Relaxed structures from a DFT study of Rh on Ag's site at the intrinsic stacking fault on (111) in Ag (Fm-3m)

They can include metastable forms and reference structures, such as a clean host or a free molecule. Learned potentials proposed many of the starting structures, and made any amorphous part.

A guest at one site (Ag131Rh), relaxed in r2SCAN:
132
Lattice="8.7081 -5.0276 0 0 10.0552 0 0 0 26.0866" pbc="T T T"
Ag 5.806 -3.352 2.366
Ag 1.451 -0.838 2.368
Ag 4.354 -0.838 2.368
Ag 7.257 -0.838 2.366
Ag 0 1.676 2.368
Ag 2.902 1.676 2.368
Ag 5.805 1.675 2.366
Ag 1.451 4.189 2.368
Ag 4.353 4.19 2.366
Ag 7.257 4.19 2.368
Ag -0.001 6.704 2.366
Ag 2.903 6.704 2.366
Ag 7.257 -4.191 4.741
Ag 2.904 -1.676 4.741
Ag 5.808 -1.678 4.739
Ag 1.451 0.838 4.743
Ag 4.354 0.837 4.741
Ag 7.257 0.838 4.74
Ag 0.001 3.352 4.741
Ag 2.902 3.352 4.741
Ag 5.802 3.35 4.739
Ag 1.451 5.869 4.739
Ag 4.354 5.866 4.74
Ag -0.001 8.38 4.741
Ag 4.356 -2.514 7.11
Ag 7.265 -2.518 7.119
Ag -0.001 0 7.116
Ag 2.903 0 7.116
Ag 5.807 -0.002 7.11
Ag 1.451 2.515 7.116
Ag 4.346 2.509 7.119
Ag 7.255 2.514 7.11
Ag 0.001 5.03 7.11
Ag 2.902 5.03 7.11
Ag 5.804 5.026 7.11
Ag 1.451 7.551 7.119
Ag 5.811 -3.356 9.48
Ag 1.451 -0.818 9.502
Ag 4.36 -0.841 9.476
Ag 7.263 -0.84 9.48
Ag 0.017 1.666 9.502
Ag 2.885 1.666 9.502
Ag 5.8 1.672 9.48
Ag 1.451 4.196 9.476
Ag 4.348 4.187 9.48
Ag 7.251 4.186 9.476
Ag -0.001 6.71 9.48
Ag 2.904 6.71 9.48
Ag 7.289 -4.19 11.847
Ag 5.802 -1.674 11.846
Ag 2.887 -1.648 11.847
Rh 1.451 0.838 11.841
Ag 4.322 0.838 11.847
Ag 7.257 0.838 11.847
Ag 0.016 3.324 11.847
Ag 2.886 3.324 11.847
Ag 5.809 3.354 11.846
Ag 1.451 5.861 11.846
Ag 4.354 5.866 11.847
Ag 0.016 8.407 11.847
Ag 5.811 -3.355 14.218
Ag 1.451 -0.815 14.195
Ag 4.361 -0.842 14.222
Ag 7.262 -0.841 14.218
Ag 0.02 1.665 14.195
Ag 2.883 1.665 14.195
Ag 5.8 1.673 14.218
Ag 1.451 4.197 14.222
Ag 4.348 4.186 14.218
Ag 7.25 4.186 14.222
Ag 0 6.71 14.218
Ag 2.903 6.71 14.218
Ag 7.26 -4.185 16.588
Ag 5.802 -1.674 16.59
Ag 8.706 -1.681 16.588
Ag 1.451 0.838 16.587
Ag 4.351 0.842 16.588
Ag 7.257 0.838 16.589
Ag 2.905 3.347 16.588
Ag 5.809 3.354 16.59
Ag 1.451 5.862 16.59
Ag 4.354 5.866 16.589
Ag 0.005 8.38 16.588
Ag 2.897 8.38 16.588
Ag 4.354 -2.514 18.961
Ag 7.255 -2.513 18.964
Ag 0 0 18.96
Ag 2.903 0 18.96
Ag 5.806 0 18.961
Ag 1.451 2.514 18.96
Ag 4.355 2.515 18.964
Ag 7.257 2.514 18.961
Ag 0 5.028 18.961
Ag 2.903 5.028 18.961
Ag 5.805 5.028 18.961
Ag 1.451 7.54 18.964
Ag 1.451 -0.838 21.334
Ag 4.354 -0.838 21.334
Ag 7.258 -0.837 21.336
Ag 0 1.676 21.334
Ag 2.903 1.676 21.334
Ag 5.806 1.675 21.336
Ag 8.707 1.676 21.336
Ag 1.451 4.189 21.334
Ag 4.353 4.19 21.336
Ag 7.257 4.19 21.334
Ag 2.904 6.704 21.336
Ag 5.805 6.702 21.336
Ag 7.258 -4.19 23.708
Ag 2.902 -1.675 23.708
Ag 5.806 -1.676 23.706
Ag 1.451 0.838 23.709
Ag 4.353 0.838 23.708
Ag 7.257 0.838 23.71
Ag 0 3.351 23.708
Ag 2.902 3.351 23.708
Ag 5.805 3.351 23.706
Ag 1.451 5.866 23.706
Ag 4.354 5.866 23.71
Ag 0 8.38 23.708
Ag 4.355 -2.513 26.08
Ag 7.257 -2.514 26.081
Ag 0 0 26.081
Ag 2.903 0 26.081
Ag 5.805 -0.001 26.08
Ag 1.451 2.514 26.081
Ag 4.354 2.514 26.081
Ag 7.256 2.515 26.08
Ag 0.001 5.028 26.08
Ag 2.902 5.028 26.08
Ag 5.806 5.027 26.08
Ag 1.451 7.542 26.081

A guest at one site (Ag131Rh), relaxed in r2SCAN:
132
Lattice="8.7081 -5.0276 0 0 10.0552 0 0 0 26.0866" pbc="T T T"
Ag 0 0 -0.001
Ag 2.903 0.001 -0.002
Ag 5.805 0 -0.001
Ag 1.452 2.514 -0.002
Ag 4.354 2.514 -0.002
Ag 2.903 5.027 -0.001
Ag 5.805 -3.352 2.369
Ag 1.451 -0.837 2.371
Ag 4.354 -0.837 2.371
Ag 7.26 -0.84 2.37
Ag 0 1.675 2.371
Ag 2.903 1.676 2.375
Ag 5.805 1.675 2.371
Ag 1.452 4.19 2.371
Ag 4.353 4.19 2.371
Ag 7.254 4.188 2.37
Ag 0 6.703 2.369
Ag 2.903 6.707 2.37
Ag 5.808 -1.676 4.739
Ag 1.451 0.838 4.747
Ag 4.355 0.838 4.747
Ag 7.258 0.836 4.739
Ag 2.903 3.352 4.747
Ag 8.706 3.351 4.739
Ag 1.452 5.868 4.739
Ag 4.353 5.868 4.739
Ag 7.255 5.864 4.739
Ag 2.903 -1.667 4.75
Ag 0.008 3.347 4.75
Ag 5.798 3.347 4.75
Ag 4.356 -2.506 7.111
Ag 7.262 -2.519 7.111
Ag 2.903 0.02 7.134
Ag 5.813 -0.005 7.105
Ag 1.469 2.504 7.134
Ag 4.337 2.504 7.134
Ag 7.251 2.509 7.111
Ag 0.007 5.026 7.111
Ag 2.903 5.037 7.105
Ag 5.798 5.026 7.111
Ag 8.7 5.023 7.105
Ag 1.45 7.549 7.111
Ag 5.805 -3.352 9.473
Ag 1.468 -0.81 9.473
Ag 4.338 -0.81 9.473
Ag 7.256 -0.838 9.472
Ag 0.032 1.676 9.473
Rh 2.903 1.676 9.468
Ag 5.773 1.676 9.473
Ag 1.468 4.162 9.473
Ag 4.338 4.162 9.473
Ag 7.257 4.19 9.472
Ag 0 6.703 9.473
Ag 2.903 6.703 9.472
Ag 7.263 -4.185 11.839
Ag 5.798 -1.673 11.839
Ag 8.7 -1.671 11.843
Ag 1.471 0.849 11.815
Ag 4.334 0.849 11.815
Ag 7.251 0.842 11.839
Ag 2.903 3.329 11.815
Ag 5.814 3.357 11.843
Ag 1.451 5.858 11.839
Ag 4.355 5.858 11.839
Ag 0.007 8.383 11.839
Ag 2.903 8.37 11.843
Ag 5.805 -3.352 14.216
Ag 1.45 -0.834 14.213
Ag 4.356 -0.834 14.213
Ag 7.259 -0.839 14.216
Ag 0.003 1.672 14.213
Ag 2.903 1.676 14.212
Ag 5.802 1.672 14.213
Ag 1.456 4.189 14.213
Ag 4.349 4.189 14.213
Ag 7.255 4.188 14.216
Ag 0 6.703 14.216
Ag 2.903 6.706 14.216
Ag 2.903 -1.676 16.591
Ag 5.806 -1.676 16.592
Ag 1.452 0.838 16.59
Ag 4.354 0.838 16.59
Ag 7.257 0.837 16.592
Ag 0 3.352 16.591
Ag 2.903 3.351 16.59
Ag 5.805 3.352 16.591
Ag 8.707 3.352 16.592
Ag 1.452 5.867 16.592
Ag 4.354 5.867 16.592
Ag 7.256 5.865 16.592
Ag 4.355 -2.513 18.965
Ag 7.257 -2.515 18.965
Ag 0.001 0 18.964
Ag 2.903 0 18.964
Ag 5.805 0 18.964
Ag 1.451 2.514 18.964
Ag 4.354 2.514 18.964
Ag 7.256 2.513 18.965
Ag 0.001 5.028 18.965
Ag 2.903 5.027 18.964
Ag 5.804 5.028 18.965
Ag 1.451 7.542 18.965
Ag 5.805 -3.352 21.34
Ag 1.452 -0.837 21.338
Ag 4.354 -0.837 21.338
Ag 7.257 -0.838 21.336
Ag 0.001 1.676 21.338
Ag 2.903 1.676 21.339
Ag 5.805 1.676 21.338
Ag 1.452 4.189 21.338
Ag 4.354 4.189 21.338
Ag 7.257 4.19 21.336
Ag 0 6.703 21.34
Ag 2.903 6.703 21.336
Ag 7.257 -4.191 23.71
Ag 2.903 -1.676 23.711
Ag 5.806 -1.675 23.71
Ag 1.451 0.838 23.711
Ag 4.354 0.838 23.711
Ag 7.256 0.837 23.71
Ag 0 3.352 23.711
Ag 2.903 3.352 23.711
Ag 5.805 3.352 23.711
Ag 1.453 5.866 23.71
Ag 4.353 5.866 23.71
Ag -0.001 8.381 23.71
Ag 4.355 -2.513 26.083
Ag 7.257 -2.515 26.083
Ag 7.256 2.513 26.083
Ag 0.001 5.028 26.083
Ag 5.804 5.028 26.083
Ag 1.451 7.542 26.083

A guest at one site (Ag131Rh), relaxed in r2SCAN:
132
Lattice="8.7081 -5.0276 0 0 10.0552 0 0 0 26.0866" pbc="T T T"
Ag 4.357 -2.516 0
Ag 7.257 -2.514 0.001
Ag 0 0 0.005
Ag 2.902 -0.001 0.001
Ag 5.805 0 -0.001
Ag 1.451 2.514 0.001
Ag 4.351 2.512 0
Ag 7.256 2.514 0.001
Ag 0 5.031 0
Ag 2.903 5.028 -0.001
Ag 5.806 5.027 0.001
Ag 1.452 7.542 0.001
Ag 5.813 -3.356 2.38
Ag 1.452 -0.838 2.378
Ag 4.356 -0.84 2.369
Ag 7.258 -0.836 2.369
Ag 0 1.676 2.378
Ag 2.895 1.671 2.38
Ag 5.803 1.675 2.369
Ag 1.451 4.192 2.369
Ag 4.353 4.188 2.369
Ag 7.256 4.189 2.378
Ag 0 6.713 2.38
Ag 2.905 6.703 2.369
Ag 2.91 -1.68 4.735
Ag 5.813 -1.678 4.74
Ag 4.349 0.833 4.74
Ag 7.255 0.845 4.74
Ag 2.895 3.35 4.74
Ag 5.798 3.347 4.735
Ag 0 3.361 4.735
Ag 1.453 5.873 4.74
Ag 4.359 5.86 4.74
Ag 7.274 -4.2 4.765
Ag 1.434 0.828 4.765
Ag 0 8.4 4.765
Ag 4.354 -2.514 7.103
Ag 7.273 -2.542 7.103
Rh 0 0 7.103
Ag 2.871 0 7.103
Ag 5.805 0 7.103
Ag 1.435 2.486 7.103
Ag 4.354 2.514 7.103
Ag 7.273 2.542 7.103
Ag 0 5.028 7.103
Ag 2.903 5.028 7.103
Ag 5.837 5.028 7.103
Ag 1.435 7.569 7.103
Ag 1.434 -0.828 9.441
Ag 0 1.655 9.441
Ag 7.275 4.2 9.441
Ag 5.798 -3.347 9.47
Ag 4.349 -0.833 9.465
Ag 7.255 -0.845 9.465
Ag 2.91 1.68 9.47
Ag 5.813 1.678 9.465
Ag 1.453 4.182 9.465
Ag 4.359 4.195 9.465
Ag 0 6.695 9.47
Ag 2.896 6.706 9.465
Ag 7.256 -4.189 11.832
Ag 2.895 -1.671 11.828
Ag 5.803 -1.676 11.84
Ag 1.452 0.838 11.832
Ag 4.355 0.84 11.84
Ag 7.258 0.836 11.84
Ag 0 3.343 11.828
Ag 2.905 3.352 11.84
Ag 5.813 3.356 11.828
Ag 1.45 5.864 11.84
Ag 4.353 5.867 11.84
Ag 0 8.379 11.832
Ag 5.805 -3.352 14.22
Ag 1.45 -0.837 14.215
Ag 4.354 -0.84 14.217
Ag 7.258 -0.837 14.217
Ag 0 1.675 14.215
Ag 2.903 1.676 14.22
Ag 5.804 1.677 14.217
Ag 1.45 4.191 14.217
Ag 4.354 4.188 14.217
Ag 7.258 4.19 14.215
Ag 0 6.703 14.22
Ag 2.904 6.704 14.217
Ag 7.257 -4.19 16.594
Ag 2.902 -1.675 16.593
Ag 5.806 -1.675 16.595
Ag 1.451 0.838 16.594
Ag 4.354 0.837 16.595
Ag 7.256 0.839 16.595
Ag 0 3.351 16.593
Ag 2.902 3.352 16.595
Ag 5.806 3.352 16.593
Ag 1.452 5.866 16.595
Ag 4.354 5.864 16.595
Ag 0 8.379 16.594
Ag 4.354 -2.514 18.965
Ag 7.257 -2.515 18.968
Ag 0 0 18.969
Ag 2.902 0 18.968
Ag 5.805 0 18.97
Ag 1.451 2.513 18.968
Ag 4.354 2.514 18.965
Ag 7.257 2.514 18.968
Ag 0 5.027 18.965
Ag 2.903 5.028 18.97
Ag 5.806 5.028 18.968
Ag 1.451 7.542 18.968
Ag 5.805 -3.352 21.341
Ag 1.451 -0.838 21.341
Ag 4.353 -0.839 21.34
Ag 7.258 -0.838 21.34
Ag 0 1.676 21.341
Ag 2.903 1.676 21.341
Ag 5.805 1.677 21.34
Ag 1.45 4.19 21.34
Ag 4.355 4.188 21.34
Ag 7.257 4.19 21.341
Ag 0 6.703 21.341
Ag 2.903 6.705 21.34
Ag 7.257 -4.19 23.715
Ag 2.902 -1.676 23.715
Ag 5.806 -1.676 23.713
Ag 1.451 0.838 23.715
Ag 4.354 0.837 23.713
Ag 7.256 0.839 23.713
Ag 0 3.351 23.715
Ag 2.902 3.352 23.713
Ag 5.806 3.352 23.715
Ag 1.452 5.866 23.713
Ag 4.354 5.865 23.713
Ag 0 8.38 23.715

A guest at one site (Ag131Rh), relaxed in r2SCAN:
132
Lattice="8.7081 -5.0276 0 0 10.0552 0 0 0 26.0866" pbc="T T T"
Ag 4.356 -2.506 0.001
Ag 7.262 -2.519 0.001
Ag 2.903 0.02 0.025
Ag 1.469 2.504 0.025
Ag 4.336 2.504 0.025
Ag 7.251 2.509 0.001
Ag 0.007 5.025 0.001
Ag 5.798 5.025 0.001
Ag 1.45 7.549 0.001
Ag 5.805 -3.352 2.363
Ag 1.467 -0.81 2.363
Ag 4.338 -0.81 2.363
Ag 7.257 -0.838 2.363
Ag 0.032 1.676 2.363
Rh 2.903 1.676 2.363
Ag 5.773 1.676 2.363
Ag 1.467 4.162 2.363
Ag 4.338 4.162 2.363
Ag 7.257 4.19 2.363
Ag 0 6.703 2.363
Ag 2.903 6.703 2.363
Ag 7.262 -4.184 4.725
Ag 5.798 -1.674 4.725
Ag 8.7 -1.671 4.73
Ag 1.469 0.848 4.7
Ag 4.336 0.848 4.7
Ag 7.251 0.843 4.725
Ag 2.903 3.331 4.7
Ag 5.813 3.356 4.73
Ag 1.45 5.858 4.725
Ag 4.356 5.858 4.725
Ag 0.007 8.382 4.725
Ag 2.903 8.37 4.73
Ag 7.255 -2.512 7.096
Ag 0.008 0.005 7.085
Ag 2.903 -0.001 7.088
Ag 5.797 0.005 7.085
Ag 8.706 0 7.096
Ag 1.451 2.514 7.088
Ag 4.355 2.514 7.088
Ag 7.258 2.516 7.096
Ag 2.903 5.018 7.085
Ag 5.808 5.028 7.096
Ag 1.452 7.539 7.096
Ag 4.353 7.539 7.096
Ag 5.805 -3.352 9.466
Ag 1.452 -0.838 9.464
Ag 4.353 -0.838 9.464
Ag 7.254 -0.836 9.465
Ag 0 1.676 9.464
Ag 2.903 1.676 9.461
Ag 5.805 1.676 9.464
Ag 1.451 4.189 9.464
Ag 4.354 4.189 9.464
Ag 7.26 4.191 9.465
Ag 0 6.703 9.466
Ag 2.903 6.7 9.465
Ag 7.257 -4.189 11.843
Ag 2.903 -1.676 11.84
Ag 5.805 -1.676 11.843
Ag 1.452 0.838 11.841
Ag 4.353 0.838 11.841
Ag 7.257 0.839 11.843
Ag 0 3.352 11.84
Ag 2.903 3.351 11.841
Ag 5.805 3.352 11.84
Ag 1.451 5.865 11.843
Ag 4.355 5.865 11.843
Ag 0.001 8.379 11.843
Ag 5.805 -3.352 14.226
Ag 1.452 -0.838 14.224
Ag 4.353 -0.838 14.224
Ag 7.256 -0.838 14.222
Ag 0.001 1.676 14.224
Ag 2.903 1.676 14.225
Ag 5.805 1.676 14.224
Ag 1.451 4.189 14.224
Ag 4.354 4.189 14.224
Ag 7.257 4.19 14.222
Ag 0 6.703 14.226
Ag 2.903 6.703 14.222
Ag 7.257 -4.191 16.6
Ag 2.903 -1.676 16.601
Ag 5.806 -1.675 16.6
Ag 1.451 0.838 16.601
Ag 4.354 0.838 16.601
Ag 7.256 0.837 16.6
Ag 0 3.352 16.601
Ag 2.903 3.352 16.601
Ag 5.805 3.352 16.601
Ag 1.453 5.865 16.6
Ag 4.353 5.865 16.6
Ag -0.001 8.381 16.6
Ag 4.355 -2.513 18.973
Ag 7.257 -2.515 18.973
Ag 0 0 18.975
Ag 2.903 0.001 18.975
Ag 5.805 0 18.975
Ag 1.452 2.514 18.975
Ag 4.354 2.514 18.975
Ag 7.257 2.513 18.973
Ag 0.001 5.028 18.973
Ag 2.903 5.027 18.975
Ag 5.804 5.028 18.973
Ag 1.451 7.542 18.973
Ag 5.805 -3.352 21.346
Ag 1.451 -0.837 21.348
Ag 4.354 -0.837 21.348
Ag 7.26 -0.84 21.346
Ag 0 1.675 21.348
Ag 5.805 1.675 21.348
Ag 1.452 4.19 21.348
Ag 4.353 4.19 21.348
Ag 7.254 4.188 21.346
Ag 0 6.703 21.346
Ag 2.903 6.707 21.346
Ag 2.903 1.676 21.351
Ag 2.903 -1.667 23.727
Ag 5.808 -1.676 23.716
Ag 1.451 0.838 23.724
Ag 4.355 0.838 23.724
Ag 7.258 0.836 23.716
Ag 0.008 3.347 23.727
Ag 5.797 3.347 23.727
Ag 2.903 3.352 23.724
Ag 8.706 3.351 23.716
Ag 1.452 5.868 23.716
Ag 4.353 5.868 23.716
Ag 7.255 5.864 23.716
Ag 5.813 -0.005 26.082
Ag 2.903 5.037 26.082
Ag 8.7 5.023 26.082

A guest at one site (Ag131Rh), relaxed in r2SCAN:
132
Lattice="8.7081 -5.0276 0 0 10.0552 0 0 0 26.0866" pbc="T T T"
Ag 1.434 -0.828 2.33
Ag 0 1.655 2.33
Ag 7.274 4.2 2.33
Ag 5.798 -3.347 2.36
Ag 4.349 -0.833 2.355
Ag 7.255 -0.845 2.355
Ag 2.91 1.68 2.36
Ag 5.813 1.678 2.355
Ag 1.453 4.182 2.355
Ag 4.359 4.195 2.355
Ag 0 6.695 2.36
Ag 2.895 6.706 2.355
Ag 7.256 -4.189 4.718
Ag 2.895 -1.671 4.715
Ag 5.803 -1.675 4.726
Ag 1.452 0.838 4.718
Ag 4.356 0.84 4.726
Ag 7.258 0.836 4.726
Ag 0 3.343 4.715
Ag 2.905 3.352 4.726
Ag 5.813 3.356 4.715
Ag 1.451 5.863 4.726
Ag 4.353 5.867 4.726
Ag 0 8.379 4.718
Ag 4.351 -2.512 7.096
Ag 7.256 -2.514 7.094
Ag 0 0 7.091
Ag 2.902 0.001 7.094
Ag 5.805 0 7.096
Ag 1.452 2.513 7.094
Ag 4.357 2.516 7.096
Ag 7.257 2.514 7.094
Ag 0 5.024 7.096
Ag 2.903 5.028 7.096
Ag 5.806 5.028 7.094
Ag 1.451 7.541 7.094
Ag 5.806 -3.352 9.467
Ag 1.451 -0.838 9.467
Ag 4.354 -0.837 9.469
Ag 7.256 -0.838 9.469
Ag 0 1.675 9.467
Ag 2.902 1.676 9.467
Ag 5.806 1.675 9.469
Ag 1.452 4.189 9.469
Ag 4.354 4.191 9.469
Ag 7.257 4.19 9.467
Ag 0 6.704 9.467
Ag 2.902 6.703 9.469
Ag 7.257 -4.19 11.846
Ag 2.903 -1.676 11.844
Ag 5.805 -1.677 11.846
Ag 1.451 0.838 11.846
Ag 4.353 0.839 11.846
Ag 7.258 0.838 11.846
Ag 0 3.352 11.844
Ag 2.903 3.351 11.846
Ag 5.805 3.352 11.844
Ag 1.45 5.866 11.846
Ag 4.355 5.866 11.846
Ag 0 8.379 11.846
Ag 5.805 -3.352 14.228
Ag 1.451 -0.838 14.226
Ag 4.353 -0.839 14.226
Ag 7.258 -0.838 14.226
Ag 0 1.676 14.226
Ag 2.903 1.676 14.228
Ag 5.805 1.677 14.226
Ag 1.45 4.189 14.226
Ag 4.355 4.189 14.226
Ag 7.257 4.19 14.226
Ag 0 6.703 14.228
Ag 2.903 6.705 14.226
Ag 7.257 -4.19 16.605
Ag 2.902 -1.676 16.605
Ag 5.806 -1.675 16.603
Ag 1.451 0.838 16.605
Ag 4.354 0.837 16.603
Ag 7.256 0.838 16.603
Ag 0 3.351 16.605
Ag 2.902 3.352 16.603
Ag 5.806 3.352 16.605
Ag 1.452 5.866 16.603
Ag 4.354 5.865 16.603
Ag 0 8.38 16.605
Ag 4.357 -2.516 18.976
Ag 7.257 -2.514 18.978
Ag 0 0 18.981
Ag 2.902 -0.001 18.978
Ag 5.805 0 18.976
Ag 1.451 2.514 18.978
Ag 4.351 2.512 18.976
Ag 7.256 2.514 18.978
Ag 0 5.031 18.976
Ag 2.903 5.028 18.976
Ag 5.806 5.027 18.978
Ag 1.452 7.542 18.978
Ag 4.356 -0.84 21.346
Ag 7.258 -0.836 21.346
Ag 5.803 1.675 21.346
Ag 1.451 4.192 21.346
Ag 4.353 4.188 21.346
Ag 2.905 6.703 21.346
Ag 5.813 -3.356 21.357
Ag 1.452 -0.838 21.354
Ag 0 1.676 21.354
Ag 2.895 1.671 21.357
Ag 7.256 4.189 21.354
Ag 0 6.713 21.357
Ag 7.274 -4.2 23.742
Ag 2.91 -1.68 23.712
Ag 5.813 -1.678 23.717
Ag 1.434 0.828 23.742
Ag 4.349 0.833 23.717
Ag 7.255 0.845 23.717
Ag 2.895 3.35 23.717
Ag 5.798 3.347 23.712
Ag 0 3.361 23.712
Ag 1.453 5.873 23.717
Ag 4.359 5.86 23.717
Ag 0 8.4 23.742
Ag 4.354 -2.514 26.079
Ag 7.273 -2.542 26.079
Rh 0 0 26.079
Ag 2.871 0 26.079
Ag 5.805 0 26.079
Ag 1.435 2.486 26.079
Ag 4.354 2.514 26.079
Ag 7.273 2.542 26.079
Ag 0 5.028 26.079
Ag 2.903 5.028 26.079
Ag 5.837 5.028 26.079
Ag 1.435 7.569 26.079
